Computed properties of MgMnSn2O6 (R3)

MgMnSn2O6 was derived from MgFeSn2O6 (R3; itself a constructed crystal) by replacing Fe by Mn.

Structure relaxed by r2SCAN in our DFT code. Also run on that structure: the hybrid HSE06 (our DFT code). Relaxed separately: PBEsol (our DFT code) and the machine-learned potential SevenNet-l3i5.

Computing times, on virtual CPUs of a shared AMD EPYC server
Method | k-points | One run
r2SCAN (our DFT code) | 8×8×8 | 4.3 min on 1 CPU
r2SCAN (VASP) | 8×8×8 | not given
PBEsol (our DFT code) | 8×8×8 | 2.3 min on 1 CPU
r2SCAN+rVV10 (our DFT code) | 8×8×8 | 2.6 min on 1 CPU
HSE06 (our DFT code) | 8×8×8 | 2.7 min on 16 CPUs
HSE06 (VASP) | 4×4×4 | not given
SevenNet-l3i5 | n/a | under 1 s on 1 CPU
PBEsol+DMFT (w2dynamics) | 8×8×8 | not given
One run is the wall time to compute the 10-atom cell from scratch, at fixed geometry with those k-points, plus any analysis of its bands, orbitals and charges, which differs between methods. DMFT's k-points and times are for primitive cells, which can have fewer atoms, and one run covers its bands and all the iterations of its loop.

The formation energy's elemental references include antiferromagnetic fcc Mn. Bulk MgMnSn2O6 was computed with parallel spins. At its relaxed geometry under PBEsol, the lower of two antiparallel starts ends within 15 meV per magnetic atom, so the true order is left open.

Trigonal, R3 (No. 146, hexagonal axes), with a = 5.320 Å, c = 14.250 Å
O 9b (0.0268, 0.6645, 0.0637), 9b (0.3813, 0.0280, 0.2255)
Mg 3a (0, 0, 0.0002)
Mn 3a (0, 0, 0.2795)
Sn 3a (0, 0, 0.4927), 3a (0, 0, 0.7916)

Mg has 6 O at 2.07 to 2.20 Å; Mn has 6 O at 2.10 to 2.33 Å; Sn has 6 O at 2.04 to 2.13 Å.

At 0 K, SevenNet-l3i5 finds no imaginary vibration in a supercell of 80 atoms.

Property | Method and value
Band gap (eV) | r2SCAN gives 0.95, HSE06 gives 2.39, PBEsol gives 0.00
Formation energy (eV/atom) | r2SCAN gives −2.092, PBEsol gives −1.843
Spin moment per atom (μB) | r2SCAN gives 0.50, HSE06 gives 0.50, PBEsol gives 0.50
Volume per atom (Å³) | r2SCAN gives 11.64, PBEsol gives 11.64, SevenNet-l3i5 gives 12.15
Bulk modulus (GPa) | SevenNet-l3i5 gives 139
Harmonic-mean electron mass (m_e) | r2SCAN gives 0.279, HSE06 gives 0.290
Harmonic-mean hole mass (m_e) | HSE06 gives 2.47

In r2SCAN the valence edge is mainly Mn d and O p. Dynamical mean-field theory (PBEsol+DMFT in w2dynamics; U = 6.8 eV and J = 0.76 eV on Mn d; a static U of 8 eV on O p) describes the paramagnet at 600 K. Such results depend on U and J, and a gap is typically 0.6 eV off. The paramagnet is an insulator, whose gap is set by a wide band with few states. It has a gap of about 2.8 eV and unscreened d moments of up to 4.9 μB.